Relaxed structures from a DFT study of C on O's site next to Ge on Al's site in Al2O3 (R-3c)

They can include metastable forms, forms that only their symmetry keeps from distorting, and reference structures, such as a clean host or a free molecule. Many lattices were held, and may come from another functional. Learned potentials proposed many of the starting structures, and made any amorphous part.

A supercell with the defect (75 Al, 1 C, 1 Ge and 113 O atoms, charge -1), relaxed in r2SCAN:
190
Lattice="4.7596 10.9917 -4.3321 7.1393 -9.6178 -4.3321 -11.8989 -1.374 -4.3321" pbc="T T T"
Al -0.002 -0.004 -11.084
Al 0.003 -2.75 -10.594
Al -2.378 1.375 -10.592
Al 2.38 1.373 -10.594
O -3.095 -2.862 -9.754
O -0.718 -1.273 -9.772
O -3.307 0.005 -9.762
O 1.469 -0.007 -9.756
O -0.711 1.27 -9.781
O -3.107 2.867 -9.762
O 1.651 2.856 -9.751
O -3.11 5.384 -9.751
O -3.114 -5.382 -9.747
O -0.923 -4.114 -9.736
O 1.652 -2.858 -9.75
O 4.031 -1.26 -9.747
O 6.208 0.009 -9.739
O 4.025 1.265 -9.747
O -0.92 4.119 -9.749
Al -4.764 -5.499 -8.907
Al -0.002 -5.493 -8.906
Al -2.372 -1.355 -8.899
Al 2.388 -1.38 -8.905
Al 7.139 -1.365 -8.906
Al -0.004 2.742 -8.907
Al 4.757 2.746 -8.901
Al -4.763 2.752 -8.909
Al -2.386 6.862 -8.905
Al 0.031 0.002 -8.451
Al -4.761 -8.246 -8.429
Al -2.392 -4.117 -8.421
Al 2.384 -4.124 -8.426
Al -4.753 0.012 -8.408
Al 4.763 0.003 -8.424
Al 9.52 -0.001 -8.43
Al -2.382 4.114 -8.418
Al 2.378 4.109 -8.425
Al -4.759 8.243 -8.426
O -3.878 -1.443 -7.675
O -1.602 -0.09 -7.695
O -3.833 -9.621 -7.589
O -6.41 -8.354 -7.585
O -1.654 -8.352 -7.581
O -4.033 -6.764 -7.582
O 0.714 -6.747 -7.571
O -6.222 -5.501 -7.586
O -1.468 -5.486 -7.574
O 3.296 -5.479 -7.562
O -4.041 -4.246 -7.586
O 0.729 -4.23 -7.583
O 5.494 -4.23 -7.582
O -6.428 -2.647 -7.59
O 3.116 -2.636 -7.583
O 7.868 -2.635 -7.579
O 0.938 -1.378 -7.589
O 5.682 -1.374 -7.583
O 10.443 -1.377 -7.584
O -6.409 -0.111 -7.574
O 3.116 -0.111 -7.58
O 7.869 -0.111 -7.582
O -4.05 1.539 -7.643
O 0.755 1.49 -7.605
O 5.485 1.487 -7.581
O 10.248 1.485 -7.588
O -1.449 2.747 -7.59
O 3.305 2.747 -7.581
O 8.06 2.748 -7.582
O -6.233 2.761 -7.582
O -4.038 4.033 -7.596
O 0.734 4.014 -7.581
O 5.485 4.015 -7.576
O -6.414 5.61 -7.581
O -1.653 5.604 -7.579
O 3.11 5.601 -7.58
O -3.842 6.87 -7.582
O 0.922 6.86 -7.576
O -6.406 8.132 -7.589
O -1.664 8.122 -7.574
O -4.03 9.728 -7.582
O -1.651 -2.624 -7.549
Al -4.788 -2.76 -6.754
Al -7.14 -6.873 -6.738
Al -2.383 -6.871 -6.739
Al 2.372 -6.858 -6.727
Al 0.025 -2.751 -6.74
Al 4.765 -2.748 -6.742
Al 9.518 -2.742 -6.737
Al -2.38 1.346 -6.74
Al -7.139 1.386 -6.733
Al 2.383 1.373 -6.738
Al 7.137 1.376 -6.733
Al -4.759 5.493 -6.737
Al -0.002 5.495 -6.736
Al 4.76 5.495 -6.733
Al -2.379 9.62 -6.738
Al 2.38 -9.605 -6.269
Al -4.762 -5.504 -6.257
Al -0.004 -5.498 -6.256
Al 4.758 -5.504 -6.262
Al -7.153 -1.377 -6.256
Al 2.388 -1.372 -6.256
Al 7.144 -1.368 -6.255
Al -4.742 2.737 -6.253
Al 4.76 2.749 -6.256
Al -9.528 2.751 -6.256
Al 0.014 2.758 -6.26
Al -2.381 6.872 -6.256
Al 2.376 6.877 -6.251
Al 7.141 6.868 -6.256
Ge -2.412 -1.327 -6.116
O 4.032 -9.73 -5.41
O 1.637 -8.13 -5.395
O 6.415 -8.129 -5.407
O -0.925 -6.871 -5.412
O 3.836 -6.858 -5.395
O -3.11 -5.624 -5.413
O 1.645 -5.605 -5.41
O 6.41 -5.606 -5.418
O -5.501 -4.035 -5.415
O -0.723 -4.016 -5.408
O 4.038 -4.012 -5.414
O -8.072 -2.755 -5.416
O -3.323 -2.848 -5.43
O 1.483 -2.763 -5.42
O 6.22 -2.746 -5.418
O -10.248 -1.489 -5.411
O -5.534 -1.542 -5.406
O -0.636 -1.51 -5.419
O 4.033 -1.487 -5.418
O -7.883 0.111 -5.419
C -3.135 0.146 -5.438
O 1.666 0.113 -5.413
O 6.4 0.114 -5.43
O -10.444 1.377 -5.414
O -5.739 1.411 -5.407
O -0.825 1.42 -5.409
O 3.845 1.375 -5.412
O 1.675 2.648 -5.423
O 6.401 2.64 -5.426
O -7.895 2.652 -5.407
O -3.112 2.726 -5.424
O -5.493 4.239 -5.416
O 4.03 4.238 -5.416
O -0.716 4.251 -5.416
O -3.3 5.513 -5.408
O 1.465 5.501 -5.411
O 6.214 5.499 -5.418
O -0.727 6.768 -5.416
O 4.03 6.76 -5.419
O 6.409 8.349 -5.416
O 1.657 8.351 -5.404
O 3.841 9.61 -5.408
Al 4.757 -8.243 -4.576
Al -2.368 -4.159 -4.557
Al 2.389 -4.13 -4.573
Al -9.523 0.001 -4.576
Al -4.79 -0.005 -4.604
Al 0.007 0.038 -4.561
Al 4.766 0 -4.574
Al -2.373 4.128 -4.573
Al 2.383 4.126 -4.572
Al 4.76 8.243 -4.573
Al 2.377 -6.875 -4.087
Al -4.777 -2.754 -4.078
Al 0.019 -2.753 -4.081
Al 4.756 -2.754 -4.098
Al -2.419 1.343 -4.111
Al -7.145 1.384 -4.092
Al 2.391 1.38 -4.092
Al 0.003 5.5 -4.093
Al 4.758 5.498 -4.088
O -1.652 -2.855 -3.261
O -6.234 -0.001 -3.256
O 3.106 -5.384 -3.248
O 0.924 -4.126 -3.246
O 3.11 -2.864 -3.25
O -4.065 -1.305 -3.192
O 0.747 -1.269 -3.247
O -1.408 0.005 -3.204
O 3.304 0 -3.249
O -4.06 1.291 -3.178
O 0.757 1.267 -3.234
O -1.658 2.857 -3.247
O 3.112 2.867 -3.248
O 0.922 4.123 -3.25
O 3.105 5.393 -3.248
Al -2.387 -1.36 -2.42
Al 2.382 -1.377 -2.408
Al -0.008 2.742 -2.416
Al 0.001 -0.004 -1.918
